Relaxed structures from a DFT study of these cases:
- a 2-atom Rh cluster on bare RuAl(110)
- a single Rh adatom on bare RuAl(110)
- a 3-atom Rh cluster on bare RuAl(110)
- a 4-atom Rh cluster on bare RuAl(110)
- a 5-atom Rh cluster on bare RuAl(110)
- a 6-atom Rh cluster on bare RuAl(110)

They can include metastable forms and reference structures, such as a clean host or a free molecule. Learned potentials proposed many of the starting structures, and made any amorphous part.

A slab (Al32Rh3Ru32, net moment 0.3 μB), relaxed in r2SCAN+rVV10 with the first 32 atoms held:
67
Lattice="11.9071 0 0 -5.9535 8.4196 0 0 0 24.8" pbc="T T F"
Al 1.488 0 2
Al 4.465 0 2
Al 7.442 0 2
Al 10.419 0 2
Ru 0 2.105 2
Ru 2.977 2.105 2
Ru 5.954 2.105 2
Ru 8.93 2.105 2
Al -1.488 4.21 2
Al 1.488 4.21 2
Al 4.465 4.21 2
Al 7.442 4.21 2
Ru -2.977 6.315 2
Ru 0 6.315 2
Ru 2.977 6.315 2
Ru 5.954 6.315 2
Ru 0 0 4.105
Ru 2.977 0 4.105
Ru 5.954 0 4.105
Ru 8.93 0 4.105
Al -1.488 2.105 4.105
Al 1.488 2.105 4.105
Al 4.465 2.105 4.105
Al 7.442 2.105 4.105
Ru -2.977 4.21 4.105
Ru 0 4.21 4.105
Ru 2.977 4.21 4.105
Ru 5.954 4.21 4.105
Al -4.465 6.315 4.105
Al -1.488 6.315 4.105
Al 1.488 6.315 4.105
Al 4.465 6.315 4.105
Al -1.539 4.213 6.082
Al 4.508 4.215 6.127
Al -4.508 8.414 6.127
Al 1.54 8.416 6.082
Ru -0.019 2.141 6.213
Ru 5.973 2.068 6.213
Ru 8.931 2.105 6.187
Al 1.501 4.212 6.193
Al 7.443 4.216 6.204
Ru -2.969 6.337 6.222
Ru 2.969 6.293 6.222
Ru 5.954 6.315 6.186
Al -1.501 8.418 6.193
Al 4.464 8.413 6.203
Ru 2.977 2.105 6.298
Ru 0 6.315 6.346
Ru 2.744 0.111 8.328
Al 4.681 2.02 8.33
Al 10.379 1.952 8.283
Al 1.272 2.191 8.331
Al 7.482 2.259 8.283
Ru 3.207 4.099 8.329
Ru -2.852 4.223 8.297
Ru -0.291 4.279 8.295
Ru 5.914 4.262 8.3
Al 7.466 6.239 8.288
Al 4.441 6.389 8.288
Ru -5.914 8.367 8.3
Ru 0.293 8.351 8.294
Ru 2.853 8.407 8.297
Al 1.624 6.111 8.408
Al -1.623 6.519 8.407
Rh 2.977 2.105 10.032
Rh 4.608 0.078 10.055
Rh 1.346 4.132 10.058

A slab (Al32Rh3Ru32), relaxed in RPBE with the first 32 atoms held:
67
Lattice="11.9071 0 0 -5.9535 8.4196 0 0 0 24.8" pbc="T T F"
Al 1.488 0 2
Al 4.465 0 2
Al 7.442 0 2
Al 10.419 0 2
Ru 0 2.105 2
Ru 2.977 2.105 2
Ru 5.954 2.105 2
Ru 8.93 2.105 2
Al -1.488 4.21 2
Al 1.488 4.21 2
Al 4.465 4.21 2
Al 7.442 4.21 2
Ru -2.977 6.315 2
Ru 0 6.315 2
Ru 2.977 6.315 2
Ru 5.954 6.315 2
Ru 0 0 4.105
Ru 2.977 0 4.105
Ru 5.954 0 4.105
Ru 8.93 0 4.105
Al -1.488 2.105 4.105
Al 1.488 2.105 4.105
Al 4.465 2.105 4.105
Al 7.442 2.105 4.105
Ru -2.977 4.21 4.105
Ru 0 4.21 4.105
Ru 2.977 4.21 4.105
Ru 5.954 4.21 4.105
Al -4.465 6.315 4.105
Al -1.488 6.315 4.105
Al 1.488 6.315 4.105
Al 4.465 6.315 4.105
Ru 8.93 2.105 6.228
Al -1.518 4.213 6.155
Al 4.487 4.213 6.199
Ru 5.954 6.315 6.231
Al -4.487 8.417 6.199
Al 1.518 8.417 6.155
Ru -0.009 2.126 6.252
Ru 2.977 2.105 6.319
Ru 5.963 2.084 6.252
Al 1.495 4.212 6.251
Al 7.443 4.215 6.253
Ru -2.966 6.33 6.27
Ru 2.966 6.299 6.27
Al -1.495 8.417 6.251
Al 4.464 8.415 6.253
Ru 0 6.315 6.356
Ru 8.814 0.002 8.377
Ru 2.849 0.062 8.449
Al 10.397 1.978 8.38
Al 4.624 2.058 8.432
Al 1.33 2.152 8.432
Al 7.463 2.232 8.38
Ru 3.106 4.148 8.448
Ru -2.861 4.209 8.377
Ru -0.193 4.242 8.409
Ru 5.916 4.269 8.381
Al 7.481 6.255 8.392
Al 4.427 6.375 8.392
Ru 0.192 8.387 8.409
Ru 5.992 8.361 8.381
Al 1.564 6.179 8.527
Al -1.564 6.451 8.528
Rh 2.977 2.105 10.23
Rh 4.597 0.032 10.303
Rh 1.357 4.178 10.302

A slab (Al32Rh3Ru32, net moment 5.1 μB), relaxed in r2SCAN+rVV10 with the first 32 atoms held:
67
Lattice="11.9071 0 0 -5.9535 8.4196 0 0 0 24.8" pbc="T T F"
Al 1.488 0 2
Al 4.465 0 2
Al 7.442 0 2
Al 10.419 0 2
Ru 0 2.105 2
Ru 2.977 2.105 2
Ru 5.954 2.105 2
Ru 8.93 2.105 2
Al -1.488 4.21 2
Al 1.488 4.21 2
Al 4.465 4.21 2
Al 7.442 4.21 2
Ru -2.977 6.315 2
Ru 0 6.315 2
Ru 2.977 6.315 2
Ru 5.954 6.315 2
Ru 0 0 4.105
Ru 2.977 0 4.105
Ru 5.954 0 4.105
Ru 8.93 0 4.105
Al -1.488 2.105 4.105
Al 1.488 2.105 4.105
Al 4.465 2.105 4.105
Al 7.442 2.105 4.105
Ru -2.977 4.21 4.105
Ru 0 4.21 4.105
Ru 2.977 4.21 4.105
Ru 5.954 4.21 4.105
Al -4.465 6.315 4.105
Al -1.488 6.315 4.105
Al 1.488 6.315 4.105
Al 4.465 6.315 4.105
Al 1.509 0.014 6.174
Al 7.422 0.014 6.174
Al 10.419 0 6.197
Ru -0.016 2.095 6.212
Ru 2.993 2.115 6.212
Ru 5.938 2.115 6.212
Ru 8.946 2.095 6.212
Al -1.488 4.216 6.203
Al 1.468 4.196 6.174
Al 4.465 4.21 6.197
Al 7.462 4.196 6.174
Ru -2.972 6.315 6.186
Ru -0.005 6.315 6.186
Ru 2.952 6.315 6.188
Ru 5.979 6.315 6.188
Al -1.488 8.414 6.203
Al 4.465 6.315 8.104
Ru 0.023 0.035 8.348
Ru 8.906 0.035 8.348
Al -1.489 2.144 8.345
Al 1.488 2.105 8.284
Al 4.465 2.066 8.345
Al 7.442 2.106 8.284
Ru 0.014 4.227 8.295
Ru 2.953 4.175 8.348
Ru 5.977 4.175 8.348
Ru 8.916 4.228 8.295
Al -1.488 6.315 8.294
Al 1.49 6.314 8.271
Al 7.44 6.315 8.271
Ru -2.991 8.402 8.295
Ru 0.015 8.402 8.295
Rh 4.464 4.987 10.106
Rh 4.464 7.642 10.106
Rh 4.462 6.315 12.133

A slab (Al32Rh3Ru32, net moment 1.4 μB), relaxed in RPBE with the first 32 atoms held:
67
Lattice="11.9071 0 0 -5.9535 8.4196 0 0 0 24.8" pbc="T T F"
Al 1.488 0 2
Al 4.465 0 2
Al 7.442 0 2
Al 10.419 0 2
Ru 0 2.105 2
Ru 2.977 2.105 2
Ru 5.954 2.105 2
Ru 8.93 2.105 2
Al -1.488 4.21 2
Al 1.488 4.21 2
Al 4.465 4.21 2
Al 7.442 4.21 2
Ru -2.977 6.315 2
Ru 0 6.315 2
Ru 2.977 6.315 2
Ru 5.954 6.315 2
Ru 0 0 4.105
Ru 2.977 0 4.105
Ru 5.954 0 4.105
Ru 8.93 0 4.105
Al -1.488 2.105 4.105
Al 1.488 2.105 4.105
Al 4.465 2.105 4.105
Al 7.442 2.105 4.105
Ru -2.977 4.21 4.105
Ru 0 4.21 4.105
Ru 2.977 4.21 4.105
Ru 5.954 4.21 4.105
Al -4.465 6.315 4.105
Al -1.488 6.315 4.105
Al 1.488 6.315 4.105
Al 4.465 6.315 4.105
Al 1.506 0.013 6.226
Al 7.425 0.013 6.226
Al -1.488 4.213 6.25
Al 1.471 4.197 6.226
Al 7.459 4.197 6.226
Ru -2.971 6.315 6.235
Ru -0.005 6.315 6.235
Ru 2.953 6.315 6.24
Ru 5.977 6.315 6.24
Al -1.488 8.416 6.25
Ru -0.015 2.095 6.26
Ru 2.992 2.116 6.26
Ru 5.939 2.115 6.26
Ru 8.945 2.095 6.26
Al 4.465 4.213 6.258
Al 4.465 8.417 6.258
Al 4.465 6.315 8.229
Al 1.488 2.105 8.398
Al 7.442 2.105 8.398
Ru -2.984 4.223 8.384
Ru 0.008 4.223 8.384
Ru 2.946 4.18 8.45
Al -4.462 6.315 8.388
Al -1.488 6.315 8.408
Al 1.485 6.314 8.389
Ru -2.984 8.407 8.384
Ru 0.008 8.407 8.384
Ru 0.031 0.03 8.45
Ru 8.899 0.03 8.45
Al -1.489 2.13 8.461
Al 4.465 2.08 8.461
Ru 5.984 4.18 8.45
Rh 4.464 4.984 10.278
Rh 4.464 7.646 10.278
Rh 4.463 6.315 12.325

A slab (Al32Rh4Ru32), relaxed in PBEsol with the first 32 atoms held:
68
Lattice="11.9071 0 0 -5.9535 8.4196 0 0 0 24.8" pbc="T T F"
Al 1.488 0 2
Al 4.465 0 2
Al 7.442 0 2
Al 10.419 0 2
Ru 0 2.105 2
Ru 2.977 2.105 2
Ru 5.954 2.105 2
Ru 8.93 2.105 2
Al -1.488 4.21 2
Al 1.488 4.21 2
Al 4.465 4.21 2
Al 7.442 4.21 2
Ru -2.977 6.315 2
Ru 0 6.315 2
Ru 2.977 6.315 2
Ru 5.954 6.315 2
Ru 0 0 4.105
Ru 2.977 0 4.105
Ru 5.954 0 4.105
Ru 8.93 0 4.105
Al -1.488 2.105 4.105
Al 1.488 2.105 4.105
Al 4.465 2.105 4.105
Al 7.442 2.105 4.105
Ru -2.977 4.21 4.105
Ru 0 4.21 4.105
Ru 2.977 4.21 4.105
Ru 5.954 4.21 4.105
Al -4.465 6.315 4.105
Al -1.488 6.315 4.105
Al 1.488 6.315 4.105
Al 4.465 6.315 4.105
Al 1.522 4.21 6.144
Al 4.431 4.21 6.139
Al 7.459 0.016 6.203
Al 10.402 0.017 6.206
Ru 0.028 2.104 6.197
Ru 2.977 2.092 6.183
Ru 5.926 2.104 6.197
Ru 8.93 2.147 6.237
Al -1.426 4.21 6.152
Al 7.38 4.21 6.153
Ru -2.977 6.273 6.237
Ru 0.028 6.316 6.197
Ru 2.977 6.328 6.183
Ru 5.925 6.316 6.197
Al -4.448 8.404 6.204
Al -1.505 8.403 6.205
Ru -2.972 4.21 8.242
Ru 0.005 0.002 8.278
Al 1.558 2.044 8.297
Al 4.398 2.031 8.296
Al -1.355 2.142 8.289
Al 7.308 2.149 8.288
Ru 0.154 4.21 8.333
Ru 2.984 4.21 8.264
Ru 5.786 4.21 8.331
Al -1.355 6.277 8.29
Al 7.308 6.271 8.287
Al 1.557 6.376 8.296
Al 4.397 6.39 8.296
Ru 0.005 8.418 8.277
Ru 8.924 0.119 8.389
Ru -2.98 8.301 8.389
Rh 8.929 2.158 10.068
Rh -2.979 6.263 10.068
Rh -1.414 4.213 10.203
Rh 7.363 4.207 10.195

A slab (Al32Rh4Ru32), relaxed in PBEsol with the first 32 atoms held:
68
Lattice="11.9071 0 0 -5.9535 8.4196 0 0 0 24.8" pbc="T T F"
Al 1.488 0 2
Al 4.465 0 2
Al 7.442 0 2
Al 10.419 0 2
Ru 0 2.105 2
Ru 2.977 2.105 2
Ru 5.954 2.105 2
Ru 8.93 2.105 2
Al -1.488 4.21 2
Al 1.488 4.21 2
Al 4.465 4.21 2
Al 7.442 4.21 2
Ru -2.977 6.315 2
Ru 0 6.315 2
Ru 2.977 6.315 2
Ru 5.954 6.315 2
Ru 0 0 4.105
Ru 2.977 0 4.105
Ru 5.954 0 4.105
Ru 8.93 0 4.105
Al -1.488 2.105 4.105
Al 1.488 2.105 4.105
Al 4.465 2.105 4.105
Al 7.442 2.105 4.105
Ru -2.977 4.21 4.105
Ru 0 4.21 4.105
Ru 2.977 4.21 4.105
Ru 5.954 4.21 4.105
Al -4.465 6.315 4.105
Al -1.488 6.315 4.105
Al 1.488 6.315 4.105
Al 4.465 6.315 4.105
Al 1.519 0 6.15
Al 4.435 0.001 6.151
Al 7.375 0.001 6.151
Al 10.486 0.001 6.151
Ru 0.028 2.106 6.195
Ru 2.976 2.116 6.184
Ru 5.926 2.107 6.195
Ru 8.931 2.062 6.238
Al -1.503 4.195 6.2
Al 1.504 4.226 6.201
Al 4.449 4.226 6.201
Al 7.457 4.195 6.202
Ru -2.976 6.304 6.184
Ru -0.027 6.314 6.195
Ru 5.981 6.314 6.195
Ru 2.977 6.359 6.238
Ru 8.93 0 8.23
Ru 2.975 -0.001 8.267
Ru 5.819 0.001 8.344
Al -1.353 2.066 8.288
Al 7.308 2.069 8.286
Al 1.552 2.164 8.296
Al 4.4 2.162 8.297
Ru -0.001 4.21 8.274
Ru 5.952 4.209 8.275
Al -4.401 6.253 8.297
Al -1.552 6.258 8.296
Al 1.354 6.351 8.289
Al 4.6 6.351 8.286
Ru -5.816 8.418 8.344
Ru 8.934 4.101 8.379
Ru 2.975 4.319 8.38
Rh 8.928 2.108 10.056
Rh 2.98 6.315 10.056
Rh 10.439 0.008 10.21
Rh 1.47 8.416 10.211

A slab (Al32Rh4Ru32), relaxed in PBEsol with the first 32 atoms held:
68
Lattice="11.9071 0 0 -5.9535 8.4196 0 0 0 24.8" pbc="T T F"
Al 1.488 0 2
Al 4.465 0 2
Al 7.442 0 2
Al 10.419 0 2
Ru 0 2.105 2
Ru 2.977 2.105 2
Ru 5.954 2.105 2
Ru 8.93 2.105 2
Al -1.488 4.21 2
Al 1.488 4.21 2
Al 4.465 4.21 2
Al 7.442 4.21 2
Ru -2.977 6.315 2
Ru 0 6.315 2
Ru 2.977 6.315 2
Ru 5.954 6.315 2
Ru 0 0 4.105
Ru 2.977 0 4.105
Ru 5.954 0 4.105
Ru 8.93 0 4.105
Al -1.488 2.105 4.105
Al 1.488 2.105 4.105
Al 4.465 2.105 4.105
Al 7.442 2.105 4.105
Ru -2.977 4.21 4.105
Ru 0 4.21 4.105
Ru 2.977 4.21 4.105
Ru 5.954 4.21 4.105
Al -4.465 6.315 4.105
Al -1.488 6.315 4.105
Al 1.488 6.315 4.105
Al 4.465 6.315 4.105
Al 1.444 0.004 6.124
Al 7.397 4.206 6.125
Al 7.471 0.006 6.173
Al 10.421 0.011 6.187
Ru -0.012 2.125 6.208
Ru 2.99 2.08 6.229
Ru 5.941 2.085 6.208
Ru 8.943 2.131 6.23
Al -1.472 4.218 6.191
Al 1.517 4.205 6.173
Al 4.468 4.2 6.186
Ru -2.987 6.315 6.234
Ru 0.006 6.315 6.238
Ru 3.009 6.315 6.161
Ru 5.944 6.315 6.174
Al -1.473 8.412 6.191
Al 1.645 6.315 8.232
Ru 0.023 0.004 8.259
Ru 8.976 0.023 8.276
Ru 2.846 0.071 8.264
Al 7.406 2.045 8.301
Al 1.455 2.168 8.3
Ru 8.804 4.136 8.264
Ru 0.051 4.246 8.342
Ru 3.024 4.188 8.276
Ru 5.971 4.205 8.26
Al -1.603 6.314 8.319
Al 4.491 6.317 8.304
Al 7.4 6.311 8.298
Ru 0.052 8.384 8.343
Al -1.44 2.126 8.396
Al 4.51 2.081 8.395
Rh -1.705 4.529 10.131
Rh 0.082 6.314 10.091
Rh -1.706 8.098 10.129
Rh -1.847 6.315 11.782

A slab (Al32Rh4Ru32, net moment 1.1 μB), relaxed in r2SCAN+rVV10 with the first 32 atoms held:
68
Lattice="11.9071 0 0 -5.9535 8.4196 0 0 0 24.8" pbc="T T F"
Al 1.488 0 2
Al 4.465 0 2
Al 7.442 0 2
Al 10.419 0 2
Ru 0 2.105 2
Ru 2.977 2.105 2
Ru 5.954 2.105 2
Ru 8.93 2.105 2
Al -1.488 4.21 2
Al 1.488 4.21 2
Al 4.465 4.21 2
Al 7.442 4.21 2
Ru -2.977 6.315 2
Ru 0 6.315 2
Ru 2.977 6.315 2
Ru 5.954 6.315 2
Ru 0 0 4.105
Ru 2.977 0 4.105
Ru 5.954 0 4.105
Ru 8.93 0 4.105
Al -1.488 2.105 4.105
Al 1.488 2.105 4.105
Al 4.465 2.105 4.105
Al 7.442 2.105 4.105
Ru -2.977 4.21 4.105
Ru 0 4.21 4.105
Ru 2.977 4.21 4.105
Ru 5.954 4.21 4.105
Al -4.465 6.315 4.105
Al -1.488 6.315 4.105
Al 1.488 6.315 4.105
Al 4.465 6.315 4.105
Al 7.444 0.011 6.196
Al 10.417 0.011 6.196
Ru 0.022 2.107 6.203
Ru 2.977 2.092 6.19
Ru 5.932 2.107 6.203
Ru 8.93 2.134 6.245
Al -1.435 4.21 6.154
Al 1.521 4.21 6.155
Al 4.433 4.21 6.154
Al 7.388 4.21 6.154
Ru -2.977 6.286 6.245
Ru 0.022 6.312 6.203
Ru 2.977 6.328 6.19
Ru 5.932 6.312 6.203
Al -4.463 8.409 6.196
Al -1.49 8.409 6.196
Ru 0 0 8.315
Ru 5.954 0 8.315
Al -1.37 2.137 8.287
Al 1.541 2.062 8.28
Al 4.413 2.062 8.28
Al 7.323 2.137 8.287
Ru -2.977 4.21 8.271
Ru 2.977 4.21 8.294
Al -1.37 6.283 8.287
Al 7.323 6.283 8.287
Al 1.541 6.357 8.281
Al 4.413 6.358 8.28
Ru 8.931 0.084 8.364
Ru 0.12 4.21 8.359
Ru 5.833 4.21 8.359
Ru -2.977 8.336 8.364
Rh 8.93 2.09 10.082
Rh -2.977 6.329 10.082
Rh -1.446 4.21 10.245
Rh 7.399 4.21 10.245

A slab (Al32Rh4Ru32), relaxed in RPBE with the first 32 atoms held:
68
Lattice="11.9071 0 0 -5.9535 8.4196 0 0 0 24.8" pbc="T T F"
Al 1.488 0 2
Al 4.465 0 2
Al 7.442 0 2
Al 10.419 0 2
Ru 0 2.105 2
Ru 2.977 2.105 2
Ru 5.954 2.105 2
Ru 8.93 2.105 2
Al -1.488 4.21 2
Al 1.488 4.21 2
Al 4.465 4.21 2
Al 7.442 4.21 2
Ru -2.977 6.315 2
Ru 0 6.315 2
Ru 2.977 6.315 2
Ru 5.954 6.315 2
Ru 0 0 4.105
Ru 2.977 0 4.105
Ru 5.954 0 4.105
Ru 8.93 0 4.105
Al -1.488 2.105 4.105
Al 1.488 2.105 4.105
Al 4.465 2.105 4.105
Al 7.442 2.105 4.105
Ru -2.977 4.21 4.105
Ru 0 4.21 4.105
Ru 2.977 4.21 4.105
Ru 5.954 4.21 4.105
Al -4.465 6.315 4.105
Al -1.488 6.315 4.105
Al 1.488 6.315 4.105
Al 4.465 6.315 4.105
Ru 0.019 2.103 6.249
Ru 2.977 2.098 6.234
Ru 5.935 2.103 6.249
Al -1.444 4.21 6.216
Al 1.512 4.21 6.198
Al 4.442 4.21 6.195
Al 7.398 4.21 6.216
Ru 0.019 6.317 6.249
Ru 2.977 6.322 6.234
Ru 5.934 6.317 6.249
Al 7.458 0.011 6.259
Al 10.403 0.011 6.26
Ru 8.93 2.134 6.291
Ru -2.977 6.286 6.291
Al -4.449 8.409 6.259
Al -1.504 8.408 6.26
Ru 0.002 0.001 8.39
Al 4.407 2.046 8.387
Al -1.38 2.14 8.392
Al 1.548 2.054 8.387
Al 7.332 2.144 8.391
Ru -2.975 4.21 8.397
Ru 2.981 4.21 8.368
Al -1.38 6.279 8.392
Al 7.332 6.276 8.391
Al 1.548 6.365 8.387
Al 4.407 6.374 8.387
Ru 0.003 8.419 8.39
Ru 8.928 0.087 8.508
Ru 0.134 4.21 8.451
Ru 5.812 4.21 8.451
Ru -2.979 8.333 8.508
Rh 8.929 2.107 10.25
Rh -2.979 6.313 10.25
Rh -1.386 4.211 10.408
Rh 7.336 4.209 10.404

A slab (Al32Rh4Ru32, net moment 2.3 μB), relaxed in r2SCAN+rVV10 with the first 32 atoms held:
68
Lattice="11.9071 0 0 -5.9535 8.4196 0 0 0 24.8" pbc="T T F"
Al 1.488 0 2
Al 4.465 0 2
Al 7.442 0 2
Al 10.419 0 2
Ru 0 2.105 2
Ru 2.977 2.105 2
Ru 5.954 2.105 2
Ru 8.93 2.105 2
Al -1.488 4.21 2
Al 1.488 4.21 2
Al 4.465 4.21 2
Al 7.442 4.21 2
Ru -2.977 6.315 2
Ru 0 6.315 2
Ru 2.977 6.315 2
Ru 5.954 6.315 2
Ru 0 0 4.105
Ru 2.977 0 4.105
Ru 5.954 0 4.105
Ru 8.93 0 4.105
Al -1.488 2.105 4.105
Al 1.488 2.105 4.105
Al 4.465 2.105 4.105
Al 7.442 2.105 4.105
Ru -2.977 4.21 4.105
Ru 0 4.21 4.105
Ru 2.977 4.21 4.105
Ru 5.954 4.21 4.105
Al -4.465 6.315 4.105
Al -1.488 6.315 4.105
Al 1.488 6.315 4.105
Al 4.465 6.315 4.105
Al 1.445 0.004 6.127
Al 7.398 4.206 6.128
Al 7.472 0.006 6.176
Al 10.421 0.006 6.197
Ru -0.011 2.121 6.209
Ru 2.992 2.082 6.23
Ru 5.942 2.089 6.209
Ru 8.945 2.128 6.231
Al -1.472 4.216 6.19
Al 1.518 4.204 6.176
Al 4.467 4.204 6.196
Ru -2.983 6.315 6.241
Ru 0.001 6.315 6.244
Ru 3.004 6.315 6.169
Ru 5.947 6.315 6.179
Al -1.472 8.414 6.19
Al 1.629 6.315 8.223
Ru 0.027 0.001 8.288
Ru 8.969 0.017 8.306
Ru 2.854 0.07 8.287
Al 7.41 2.045 8.279
Al 1.458 2.168 8.278
Ru 8.811 4.138 8.287
Ru 3.017 4.194 8.306
Ru 5.976 4.209 8.288
Al -1.594 6.315 8.32
Al 4.49 6.317 8.287
Al 7.403 6.312 8.28
Al -1.441 2.116 8.371
Al 4.51 2.092 8.37
Ru 0.042 4.235 8.355
Ru 0.043 8.395 8.355
Rh 0.084 6.314 10.118
Rh -1.704 4.523 10.164
Rh -1.704 8.106 10.163
Rh -1.863 6.315 11.812

A slab (Al32Rh4Ru32), relaxed in RPBE with the first 32 atoms held:
68
Lattice="11.9071 0 0 -5.9535 8.4196 0 0 0 24.8" pbc="T T F"
Al 1.488 0 2
Al 4.465 0 2
Al 7.442 0 2
Al 10.419 0 2
Ru 0 2.105 2
Ru 2.977 2.105 2
Ru 5.954 2.105 2
Ru 8.93 2.105 2
Al -1.488 4.21 2
Al 1.488 4.21 2
Al 4.465 4.21 2
Al 7.442 4.21 2
Ru -2.977 6.315 2
Ru 0 6.315 2
Ru 2.977 6.315 2
Ru 5.954 6.315 2
Ru 0 0 4.105
Ru 2.977 0 4.105
Ru 5.954 0 4.105
Ru 8.93 0 4.105
Al -1.488 2.105 4.105
Al 1.488 2.105 4.105
Al 4.465 2.105 4.105
Al 7.442 2.105 4.105
Ru -2.977 4.21 4.105
Ru 0 4.21 4.105
Ru 2.977 4.21 4.105
Ru 5.954 4.21 4.105
Al -4.465 6.315 4.105
Al -1.488 6.315 4.105
Al 1.488 6.315 4.105
Al 4.465 6.315 4.105
Al 1.453 0.003 6.183
Al 7.466 0.005 6.23
Al 10.419 0.008 6.244
Al -1.475 4.215 6.249
Al 1.512 4.205 6.23
Al 4.465 4.202 6.243
Al 7.406 4.207 6.184
Ru 3.002 6.315 6.215
Ru 5.946 6.315 6.227
Al -1.475 8.414 6.249
Ru -0.011 2.121 6.258
Ru 2.989 2.083 6.275
Ru 5.942 2.089 6.258
Ru 8.943 2.127 6.275
Ru -2.977 6.315 6.293
Ru -0.002 6.315 6.294
Al 1.626 6.315 8.325
Ru 0.019 0.003 8.373
Ru 8.97 0.02 8.395
Ru 2.865 0.063 8.395
Al 7.41 2.05 8.389
Al 1.457 2.162 8.389
Ru 8.821 4.146 8.395
Ru 3.018 4.191 8.395
Ru 5.969 4.207 8.373
Al 4.489 6.316 8.402
Al 7.403 6.313 8.391
Al -1.447 2.122 8.491
Al 4.505 2.086 8.49
Ru 0.035 4.237 8.464
Al -1.593 6.315 8.465
Ru 0.035 8.392 8.463
Rh -1.706 4.504 10.346
Rh 0.12 6.315 10.281
Rh -1.707 8.125 10.345
Rh -1.8 6.315 12.057

A slab (Al32Rh5Ru32), relaxed in PBEsol with the first 32 atoms held:
69
Lattice="11.9071 0 0 -5.9535 8.4196 0 0 0 24.8" pbc="T T F"
Al 1.488 0 2
Al 4.465 0 2
Al 7.442 0 2
Al 10.419 0 2
Ru 0 2.105 2
Ru 2.977 2.105 2
Ru 5.954 2.105 2
Ru 8.93 2.105 2
Al -1.488 4.21 2
Al 1.488 4.21 2
Al 4.465 4.21 2
Al 7.442 4.21 2
Ru -2.977 6.315 2
Ru 0 6.315 2
Ru 2.977 6.315 2
Ru 5.954 6.315 2
Ru 0 0 4.105
Ru 2.977 0 4.105
Ru 5.954 0 4.105
Ru 8.93 0 4.105
Al -1.488 2.105 4.105
Al 1.488 2.105 4.105
Al 4.465 2.105 4.105
Al 7.442 2.105 4.105
Ru -2.977 4.21 4.105
Ru 0 4.21 4.105
Ru 2.977 4.21 4.105
Ru 5.954 4.21 4.105
Al -4.465 6.315 4.105
Al -1.488 6.315 4.105
Al 1.488 6.315 4.105
Al 4.465 6.315 4.105
Al 1.469 4.221 6.124
Al 7.461 4.222 6.124
Al -1.488 8.408 6.118
Al 4.465 8.418 6.052
Ru -0.008 2.092 6.198
Ru 2.952 2.116 6.204
Ru 5.978 2.116 6.204
Ru 8.938 2.093 6.197
Al -1.488 4.216 6.194
Al 4.465 4.229 6.221
Ru -2.985 6.317 6.216
Ru 0.008 6.317 6.216
Al -4.455 8.412 6.204
Al 1.478 8.412 6.204
Ru 2.976 6.322 6.296
Ru 5.954 6.322 6.295
Al 4.465 2.199 8.152
Ru 3.114 0.026 8.314
Ru 5.819 0.025 8.314
Al 1.356 2.016 8.301
Al 7.574 2.017 8.301
Al -1.488 2.298 8.287
Ru 0.098 4.261 8.262
Ru 8.832 4.261 8.262
Al -1.488 6.255 8.301
Ru 3.225 8.397 8.283
Ru 5.703 8.395 8.284
Ru 2.735 4.174 8.368
Ru 6.195 4.176 8.369
Al 4.464 6.094 8.412
Al -4.439 6.456 8.414
Al 1.463 6.454 8.415
Rh 1.342 0.132 10.103
Rh 7.589 0.134 10.108
Rh 3.028 2.04 10.068
Rh 5.903 2.04 10.066
Rh 4.463 4.19 10.197

A slab (Al32Rh5Ru32), relaxed in PBEsol with the first 32 atoms held:
69
Lattice="11.9071 0 0 -5.9535 8.4196 0 0 0 24.8" pbc="T T F"
Al 1.488 0 2
Al 4.465 0 2
Al 7.442 0 2
Al 10.419 0 2
Ru 0 2.105 2
Ru 2.977 2.105 2
Ru 5.954 2.105 2
Ru 8.93 2.105 2
Al -1.488 4.21 2
Al 1.488 4.21 2
Al 4.465 4.21 2
Al 7.442 4.21 2
Ru -2.977 6.315 2
Ru 0 6.315 2
Ru 2.977 6.315 2
Ru 5.954 6.315 2
Ru 0 0 4.105
Ru 2.977 0 4.105
Ru 5.954 0 4.105
Ru 8.93 0 4.105
Al -1.488 2.105 4.105
Al 1.488 2.105 4.105
Al 4.465 2.105 4.105
Al 7.442 2.105 4.105
Ru -2.977 4.21 4.105
Ru 0 4.21 4.105
Ru 2.977 4.21 4.105
Ru 5.954 4.21 4.105
Al -4.465 6.315 4.105
Al -1.488 6.315 4.105
Al 1.488 6.315 4.105
Al 4.465 6.315 4.105
Al -4.375 8.411 6.139
Al 4.374 8.399 6.121
Ru 2.992 2.103 6.215
Ru 5.956 2.102 6.187
Ru 8.917 2.102 6.206
Al -1.504 4.2 6.237
Al 1.5 4.201 6.192
Al 4.479 4.201 6.182
Al 7.433 4.204 6.167
Ru -2.957 6.302 6.214
Ru 0.011 6.298 6.182
Ru 2.968 6.302 6.205
Ru 5.934 6.344 6.2
Al -1.463 8.417 6.171
Al 1.47 8.412 6.164
Ru -0.006 2.079 6.296
Ru -0.049 0.22 8.094
Al -4.545 6.46 8.193
Al 4.522 2.118 8.296
Al 7.401 2.121 8.285
Ru 0.071 4.085 8.328
Ru 3.032 4.233 8.276
Ru 5.969 4.252 8.34
Ru 8.775 4.306 8.343
Al -1.35 6.236 8.282
Al 1.47 6.266 8.29
Al 4.456 6.352 8.294
Ru 0.029 8.414 8.285
Ru 2.903 8.415 8.341
Al 1.721 2.088 8.421
Al 10.169 2.213 8.382
Ru -2.828 8.378 8.373
Rh -0.049 2.027 10.075
Rh -3.019 6.253 10.057
Rh 4.609 8.083 10.144
Rh 6.049 5.931 10.192
Rh -4.659 8.222 10.155
